Relaxed structures: amorphous Si90N10 at 2.456 g/cm³

A learned potential made each cell by melting and quenching, and DFT then relaxed it at 0 K.

A cell of the glass, at a fixed density (10 N and 90 Si atoms), relaxed in r2SCAN+rVV10:
100
Lattice="12.1727 0 0 0 12.1727 0 0 0 12.1727" pbc="T T T"
Si 12.161 6.625 0.621
Si 11.702 2.737 0.819
Si 4.066 2.145 0.955
N 8.686 7.629 0.96
Si 0.897 4.523 1.21
Si 9.521 3.288 1.281
Si 1.697 8.062 1.403
Si 5.455 8.505 1.466
Si 4.993 10.75 1.555
Si 6.094 3.015 1.709
Si 10.081 6.879 1.738
Si 1.191 10.374 1.666
Si 10.059 10.298 1.799
Si 7.693 8.694 1.949
N 8.308 10.345 1.936
Si 7.917 1.601 1.974
Si 7.092 11.559 2.333
Si 0.328 1.463 2.557
Si 2.683 1.363 2.703
Si 3.067 11.243 2.789
Si 9.595 4.942 2.902
Si 11.659 11.494 2.923
Si 2.623 6.918 3.197
Si 1.345 4.989 3.421
Si 10.575 8.435 3.461
N 7.496 8.185 3.6
Si 5.498 3.906 3.722
Si 5.764 8.063 3.727
Si 4.69 6.052 3.824
Si 8.869 2.042 4.238
Si 11.257 2.412 4.296
Si 3.769 2.442 4.435
Si 11.462 4.719 4.386
Si 6.515 11.568 4.593
Si 8.672 7.884 4.812
Si 2.986 10.378 4.986
Si 8.997 5.608 5.059
Si 2.2 8.173 5.11
Si 12.067 7.919 5.234
Si 10.844 11.478 5.174
Si 2.215 3.939 5.281
Si 5.217 9.745 5.257
Si 8.624 12.145 5.345
Si 5.379 1.199 5.646
Si 6.404 3.277 5.797
Si 3.605 5.765 5.817
Si 11.461 1.265 6.297
Si 11.052 6.084 6.292
N 2.98 7.282 6.41
Si 11.376 9.689 6.46
Si 8.429 4.069 6.679
Si 2.624 11.503 7.03
Si 4.713 4.317 7.123
Si 7.947 8.087 7.105
Si 1.747 3.15 7.442
Si 5.758 9.048 7.428
Si 10.293 2.836 7.576
Si 8.302 11.743 7.599
Si 4.599 0.425 7.709
Si 1.1 0.913 7.713
N 3.429 3.385 7.898
Si 3.615 7.988 7.88
Si 7.947 5.934 8.146
N 10.925 9.562 8.114
Si 9.159 9.693 8.337
Si 6.227 11.167 8.426
Si 2.219 9.749 8.509
Si 11.283 6.055 8.738
Si 5.86 5.315 8.804
Si 9.201 1.25 8.879
Si 0.089 3.932 8.995
Si 4.095 2.288 9.069
Si 0.008 9.089 9.226
N 0.117 7.363 9.315
Si 3.963 6.355 9.513
Si 0.935 0.648 10.135
Si 5.802 3.476 10.141
Si 2.179 4.928 10.131
Si 9.265 6.015 10.071
Si 7.815 2.481 10.236
Si 8.423 9.627 10.571
Si 3.033 10.187 10.647
Si 1.05 6.867 10.722
Si 6.766 11.282 10.711
Si 11.627 2.304 10.755
N 11.892 9.778 10.812
Si 10.083 0.539 10.939
Si 2.784 1.771 10.853
N 4.296 7.116 11.057
Si 8.091 7.536 11.45
Si 8.655 4.241 11.48
Si 2.912 8.084 11.534
Si 10.408 10.411 11.53
Si 0.986 10.854 11.457
Si 4.63 11.538 11.641
Si 7.952 0.839 11.808
N 4.065 0.998 11.799
Si 5.756 6.888 11.962
Si 2.722 3.82 12.103
Si 6.385 4.573 12.165

A cell of the glass, at a fixed density (10 N and 90 Si atoms), relaxed in r2SCAN+rVV10:
100
Lattice="12.1727 0 0 0 12.1727 0 0 0 12.1727" pbc="T T T"
Si 9.777 10.924 0.007
Si 0.734 0.343 0.266
Si 8.533 0.725 0.716
Si 3.053 3.403 0.654
Si 11.052 5.439 0.752
Si 6.301 6.097 0.814
Si 5.311 3.889 0.929
Si 1.24 9.046 1.116
Si 8.894 4.591 1.202
Si 11.782 10.682 1.231
Si 4.572 7.568 1.338
Si 5.357 10.071 1.352
Si 0.083 2.157 1.499
N 7.894 6.034 1.481
Si 3.036 10.462 1.722
Si 8.479 7.678 1.757
Si 6.487 0.167 1.873
Si 10.054 1.496 2.349
Si 5.729 2.229 2.655
Si 2.05 3.075 2.795
Si 6.878 9.002 2.764
Si 11.563 6.172 2.942
Si 1.169 7.688 2.995
Si 9.051 3.394 3.212
Si 3.35 7.037 3.244
Si 10.925 10.073 3.344
Si 10.005 7.868 3.42
Si 3.712 1.656 3.69
Si 7.445 11.129 3.681
Si 2.64 11.747 3.651
Si 9.638 11.923 3.856
Si 3.382 4.847 3.96
Si 10.826 4.382 4.336
Si 6.996 3.181 4.397
Si 5.698 5.148 4.509
Si 6.448 7.444 4.502
Si 0.561 3.06 4.723
N 11.861 10.05 4.821
Si 1.024 8.942 4.963
Si 4.288 8.211 5.089
Si 1.207 0.789 5.264
Si 8.711 7.346 5.336
Si 3.052 10.177 5.327
N 10.007 12.154 5.557
Si 1.811 4.725 5.864
Si 3.344 1.649 6.006
Si 7.302 10.815 6.019
Si 9.582 5.257 6.122
Si 11.219 11.029 6.089
Si 0.817 6.911 6.268
N 0.375 12.025 6.534
Si 8.669 0.369 6.64
Si 7.259 2.255 6.659
Si 5.159 5.198 6.784
Si 8.857 9.176 6.801
Si 3.683 11.711 6.989
Si 4.03 7.2 7.147
N 10.457 9.89 7.194
Si 3.411 3.684 7.298
Si 11.164 6.137 7.482
Si 0.357 1.173 7.735
Si 8.45 3.94 7.738
Si 5.71 10.829 7.667
Si 6.921 5.624 8.231
Si 1.973 7.105 8.25
Si 0.44 4.519 8.344
Si 5.45 8.615 8.253
Si 7.787 7.832 8.531
Si 2.357 0.317 8.752
Si 11.054 9.456 8.792
Si 8.923 0.392 8.973
Si 5.998 1.77 8.952
N 3.188 3.477 9.045
N 1.582 5.614 9.147
Si 10.211 7.309 9.247
Si 1.123 9.011 9.323
Si 3.772 1.906 9.565
Si 9.394 2.682 9.558
Si 6.746 11.801 9.595
Si 11.673 2.982 9.917
Si 10.545 11.35 10.048
Si 0.099 0.728 10.145
Si 2.7 4.739 10.132
Si 2.604 10.619 10.075
Si 4.347 9.098 10.207
Si 5.772 5.447 10.264
N 4.045 5.754 10.521
Si 7.393 8.106 10.85
Si 6.227 3.2 10.931
N 6.559 6.606 11.308
Si 1.196 7.813 11.337
Si 6.126 10.095 11.273
Si 3.527 7.22 11.396
Si 11.067 7.192 11.43
N 1.981 4.159 11.64
Si 8.385 2.885 11.698
Si 4.182 1.538 11.857
Si 0.248 3.822 11.978
Si 9.316 8.649 12.042
Si 2.873 11.79 12.064

A cell of the glass, at a fixed density (10 N and 90 Si atoms), relaxed in r2SCAN+rVV10:
100
Lattice="12.1727 0 0 0 12.1727 0 0 0 12.1727" pbc="T T T"
Si 9.455 1.565 0.166
Si 6.975 8.654 0.19
Si 7.566 5.079 0.311
Si 11.576 5.293 0.313
Si 5.259 5.393 0.743
Si 1.216 8.681 0.731
Si 9.462 6.294 0.799
Si 9.306 8.673 0.859
Si 2.62 10.485 1.045
Si 5.552 7.442 1.757
Si 1.161 12.139 1.756
Si 6.13 10.98 1.909
Si 11.406 8.72 2.035
Si 4.951 0.841 2.064
Si 2.599 3.35 2.055
Si 0.511 4.287 2.162
Si 9.608 11.349 2.243
Si 9.672 1.519 2.475
Si 8.157 4.83 2.588
N 4.123 8.073 2.582
Si 4.231 9.832 2.6
Si 4.195 4.827 2.793
Si 2.749 1.192 2.904
Si 11.744 10.865 2.915
Si 11.276 2.931 3.447
Si 6.894 6.564 3.52
Si 8.026 2.654 3.644
Si 1.097 6.043 3.615
Si 3.311 6.879 3.615
Si 7.897 10.598 3.593
Si 11.206 7.045 3.674
Si 10.083 4.94 3.883
Si 5.919 1.786 3.958
Si 7.834 8.397 4.514
Si 4.962 3.763 4.661
Si 4.461 10.351 4.875
Si 0.28 10.686 5.106
Si 2.886 1.24 5.192
Si 6.534 5.209 5.448
Si 9.954 7.882 5.41
Si 8.522 4.058 5.488
Si 4.989 0.321 5.568
Si 1.222 4.822 5.61
Si 11.556 2.197 5.713
Si 2.386 9.716 5.749
Si 8.483 11.4 5.791
Si 3.084 3.401 5.967
Si 3.014 7.481 5.988
Si 6.034 8.933 5.983
Si 10.405 10.031 6.085
Si 0.984 0.455 6.183
Si 9.679 1.108 6.537
Si 11.547 4.261 6.947
Si 1.423 6.415 7.294
Si 10.574 6.662 7.309
Si 4.867 7.428 7.369
Si 7.254 10.181 7.459
Si 8.639 2.918 7.558
Si 6.072 5.454 7.726
N 12.162 7.34 7.799
N 1.325 12.039 7.834
Si 5.218 0.772 7.87
Si 2.027 10.399 7.918
Si 3.496 2.599 8.151
N 9.125 6.986 8.267
Si 10.643 10.192 8.386
Si 0.36 8.895 8.624
Si 10.264 0.292 8.651
N 1.931 5.436 8.67
Si 8.298 8.493 8.729
Si 7.344 1.383 8.786
N 1.823 2.473 8.822
Si 0.898 4 8.787
Si 7.977 5.888 9.019
Si 1.082 0.899 9.179
Si 5.812 11.024 9.164
Si 4.985 3.97 9.29
N 8.693 0.389 9.472
N 11.545 1.127 9.486
Si 9.262 4.027 9.545
N 9.502 9.412 9.486
Si 3.757 10.086 9.472
Si 4.334 7.848 9.614
Si 2.533 6.289 10.107
Si 6.702 7.477 10.312
Si 6.174 2.354 10.512
Si 11.422 4.177 10.458
N 1.718 0.209 10.641
Si 0.056 9.113 10.934
Si 11.333 1.97 11.03
Si 10.004 9.816 11.1
Si 8.781 11.859 11.143
Si 3.838 4.738 11.16
Si 3.186 11.57 11.171
Si 8.111 3.171 11.386
Si 0.753 6.933 11.506
Si 6.682 10.908 11.651
Si 4.659 1.214 11.918
Si 1.142 1.262 11.954
Si 2.922 2.793 12.055

A cell of the glass, at a fixed density (10 N and 90 Si atoms), relaxed in r2SCAN+rVV10:
100
Lattice="12.1727 0 0 0 12.1727 0 0 0 12.1727" pbc="T T T"
N 1.701 5.24 0.229
Si 8.371 2.137 0.261
Si 8.076 7.933 0.328
Si 1.705 10.297 0.282
N 11.735 3.25 0.394
Si 1.518 0.473 0.466
Si 6.418 3.623 0.468
Si 11.846 9.033 0.488
N 10.55 5.647 0.638
Si 6.123 6.632 0.592
Si 3.146 8.898 1.379
Si 9.846 6.978 1.491
Si 11.187 4.355 1.617
Si 6.157 10.946 1.646
Si 3.372 1.878 1.665
Si 1.831 5.479 1.919
N 11.151 8.094 1.86
Si 9.609 11 1.924
Si 7.859 9.44 2.067
Si 8.636 0.938 2.285
Si 3.446 3.988 2.649
N 0.403 4.722 2.593
Si 0.916 0.183 2.679
Si 5.799 4.191 2.744
N 9.997 3.869 2.8
Si 4.332 10.233 2.759
Si 5.739 6.52 2.879
Si 1.948 7.565 2.935
N 9.049 6.493 2.985
Si 6.659 0.27 3.34
Si 11.531 10.736 3.27
Si 4.575 1.276 3.535
Si 11.85 8.427 3.463
Si 9.976 2.251 3.604
Si 7.721 7.564 3.569
Si 2.92 11.803 3.701
Si 9.105 4.961 3.821
Si 0.006 1.758 4.099
Si 0.832 3.951 4.088
N 2.563 3.936 4.164
Si 3.888 7.184 4.219
Si 10.216 11.939 4.727
Si 7.04 3.848 4.772
Si 4.692 9.25 4.863
Si 5.128 2.391 5.454
Si 6.804 11.631 5.613
Si 9.002 2.52 5.721
Si 3.316 3.77 5.724
Si 10.358 8.108 5.784
Si 3.24 10.816 5.789
Si 7.938 7.606 5.918
Si 4.163 5.931 6.149
Si 0.081 4.526 6.219
Si 9.93 4.613 6.17
Si 0.425 1.084 6.309
Si 6.517 5.559 6.39
Si 6.497 9.424 6.354
Si 10.589 10.369 6.401
Si 4.78 0.317 6.498
N 2.039 10.155 6.871
Si 8.013 0.833 7.051
Si 1.606 2.898 7.083
Si 0.57 11.084 7.093
Si 10.601 1.519 7.571
Si 0.637 5.944 7.922
Si 2.849 6.681 7.919
Si 11.237 7.669 7.938
Si 2.653 9.071 8.145
Si 9.608 11.58 8.11
Si 5.049 9.47 8.333
Si 6.923 4.34 8.435
Si 9.138 4.909 8.396
Si 4.643 1.141 8.644
Si 6.831 1.947 8.78
Si 2.922 2.772 8.987
Si 10.437 3.157 9.294
Si 0.32 9.119 9.31
Si 0.401 11.482 9.402
Si 9.554 6.976 9.481
Si 3.525 5.073 9.556
Si 0.041 4.553 9.738
Si 5.684 7.908 9.928
Si 4.589 11.299 9.857
Si 5.768 5.474 10.108
Si 2.379 10.548 10.203
Si 8.79 10.868 10.174
Si 7.936 8.606 10.274
Si 7.617 0.709 10.722
Si 0.539 7.62 11.047
Si 11 6.045 11.124
Si 2.557 2.091 11.163
Si 2.492 6.305 11.255
Si 11.685 0.314 11.353
Si 10.557 2.388 11.551
Si 1.034 3.784 11.715
N 6.252 5.147 11.789
Si 5.697 12.063 11.762
Si 4.284 7.727 11.87
Si 10.351 10.69 11.906
Si 4.762 2.03 12.007

A cell of the glass, at a fixed density (10 N and 90 Si atoms), relaxed in r2SCAN+rVV10:
100
Lattice="12.1727 0 0 0 12.1727 0 0 0 12.1727" pbc="T T T"
Si 2.601 8.074 0.119
Si 7.664 6.474 0.175
Si 2.759 11.667 0.168
Si 7.871 9.884 0.35
Si 4.865 10.835 0.264
Si 10.024 3.228 0.744
N 9.482 9.319 0.693
Si 9.663 7.559 0.812
Si 7.995 12.077 1.172
Si 1.119 6.861 1.43
Si 6.64 8.141 1.407
Si 4.424 8.809 1.362
Si 8.284 4.675 1.547
Si 5.153 2.386 1.641
Si 2.553 5.065 1.632
N 11.768 11.929 1.682
Si 5.835 0.184 1.755
Si 1.393 3.021 1.774
Si 2.657 11.86 2.502
Si 11.423 3.031 2.644
Si 0.6 10.852 2.66
Si 9.551 6.293 2.78
Si 3.091 1.971 2.889
Si 6.752 3.522 2.922
Si 11.137 0.704 3.03
Si 0.85 8.451 3.211
Si 8.918 0.106 3.262
Si 7.925 7.983 3.389
Si 3.719 5.843 3.515
Si 3.348 8.262 3.499
Si 5.94 11.302 3.866
Si 10.694 4.716 4.138
Si 8.073 10.249 4.073
Si 3.773 10.525 4.054
Si 7.863 1.968 4.305
Si 5.789 5.049 4.454
Si 0.195 11.778 4.819
Si 2.76 2.775 5.088
Si 6.782 7.049 5.162
Si 2.359 5.137 5.277
Si 11.981 7.916 5.404
Si 6.219 0.784 5.505
Si 9.291 3.406 5.45
Si 0.078 5.606 5.619
Si 4.779 8.14 5.644
Si 2.149 10.635 5.741
Si 0.931 1.586 5.994
Si 8.885 10.498 6.204
Si 10.692 11.905 6.407
Si 4.478 2.044 6.459
Si 10.792 2.046 6.629
Si 5.709 4.008 6.586
Si 3.204 6.787 6.745
Si 9.995 8.526 6.715
Si 1.654 8.578 6.727
Si 7.002 11.486 7.125
Si 8.014 7.352 7.181
Si 5.273 9.883 7.175
Si 7.92 3.725 7.294
Si 1.864 12.115 7.515
Si 0.017 5.227 7.971
N 3.566 6.178 8.346
Si 11.93 11.387 8.343
Si 4.347 4.603 8.41
Si 3.303 2.449 8.49
Si 0.987 3.028 8.547
Si 3.578 10.803 8.503
Si 9.65 2.473 8.741
Si 8.225 5.582 8.667
Si 6.604 8.637 8.663
Si 10.987 9.131 8.755
Si 2.177 9.015 9.142
Si 10.286 4.662 9.235
Si 0.436 7.314 9.307
Si 7.251 11.92 9.393
Si 11.671 1.291 9.586
Si 3.879 7.395 9.575
N 5.636 7.569 9.666
N 9.786 9.455 10.007
Si 8.073 9.861 10.1
Si 5.1 11.448 10.169
Si 7.995 1.754 10.328
Si 6.631 6.253 10.303
Si 4.144 1.384 10.469
Si 5.21 4.498 10.586
Si 1.395 3.985 10.651
N 3.239 6.919 11.12
N 0.144 1.063 11.246
Si 11.309 4.434 11.316
Si 1.476 9.996 11.325
Si 5.915 2.535 11.475
Si 3.212 5.23 11.547
Si 10.597 9.314 11.538
N 2.867 1.081 11.619
Si 12.138 6.54 11.563
N 11.919 10.403 11.601
Si 1.456 2.052 11.815
N 10.943 7.688 11.864
Si 9.401 1.078 12.014
Si 11.468 12.025 12.152

A cell of the glass, at a fixed density (10 N and 90 Si atoms), relaxed in r2SCAN+rVV10:
100
Lattice="12.1727 0 0 0 12.1727 0 0 0 12.1727" pbc="T T T"
Si 11.452 3.37 0.038
Si 3.235 6.797 0.11
Si 4.656 12.016 0.297
Si 4.262 8.862 0.49
Si 9.903 11.748 0.534
Si 5.654 2.538 0.607
N 4.6 3.9 0.76
Si 11.873 5.599 0.766
Si 2.36 10.175 0.962
N 3.039 11.822 0.98
Si 7.916 6.572 1.239
Si 9.468 3.136 1.301
Si 10.834 9.835 1.423
Si 1.885 0.853 1.489
Si 7.529 8.862 1.732
Si 1.927 5.718 1.767
N 2.22 2.529 1.88
Si 3.391 3.809 1.984
Si 5.918 0.16 2.224
Si 9.793 1.104 2.208
N 5.734 1.89 2.216
Si 10.038 5.84 2.234
Si 0.761 3.354 2.445
Si 5.341 9.061 2.561
N 9.578 4.199 2.747
Si 0.626 9.89 2.664
Si 8.073 11.975 2.972
Si 9.104 9.909 3.096
Si 6.816 5.826 3.161
Si 0.981 12.065 3.358
Si 11.658 1.636 3.538
N 4.189 3.638 3.534
N 6.932 4.127 3.549
Si 5.734 2.894 3.634
Si 2.667 6.466 3.827
Si 4.928 7.11 3.775
Si 4.873 11.004 3.818
Si 8.541 3.696 4.088
Si 10.348 7.272 4.096
Si 11.055 9.529 4.294
Si 8.004 1.377 4.642
Si 2.762 11.479 4.778
Si 3.465 4.492 4.855
Si 8.227 6.785 4.863
N 6.287 1.908 4.964
N 5.245 7.285 5.517
Si 6.358 10.533 5.543
Si 1.695 7.538 5.634
Si 12.013 2.554 5.676
Si 11.77 6.615 5.747
Si 6.686 8.22 5.901
Si 2.164 3.003 6.152
Si 1.787 9.855 6.182
Si 8.835 4.777 6.314
Si 4.743 5.792 6.332
Si 11.728 10.752 6.321
Si 3.03 0.879 6.517
Si 11.182 4.526 6.544
Si 7.951 12.012 6.484
Si 6.466 1.726 6.715
Si 11.265 0.823 7.131
Si 2.766 6.355 7.368
Si 11.018 7.612 7.732
Si 5.423 10.736 7.679
Si 7.526 3.421 7.914
Si 1.254 0.755 7.985
Si 4.822 0.794 8.008
Si 3.325 9.811 7.973
Si 8.987 6.546 8.051
Si 7.376 8.257 8.115
Si 10.592 9.84 8.11
Si 2.2 4.228 8.189
Si 5.844 5.021 8.229
Si 8.25 10.462 8.333
Si 12.147 4.539 8.708
Si 3.722 7.74 8.949
Si 10.016 1.404 9.185
Si 0.056 6.715 9.499
Si 5.953 7.055 9.51
Si 4.15 4.069 9.569
Si 7.783 1.719 9.884
Si 2.869 10.984 9.926
Si 10.575 3.519 10.017
Si 2.065 1.092 10.088
Si 4.264 1.809 10.095
Si 9.043 5.351 10.064
Si 11.464 10.154 10.218
Si 7.129 11.356 10.234
Si 2.003 7.538 10.476
Si 11.035 0.141 10.818
Si 4.996 10.386 10.9
Si 1.363 9.677 11.071
Si 10.651 6.696 11.18
Si 7.033 5.602 11.38
Si 10.066 8.905 11.59
N 4.858 1.403 11.706
Si 4.677 5.081 11.65
Si 0.528 1.365 11.824
Si 7.693 3.172 11.866
Si 8.182 10.257 12.074
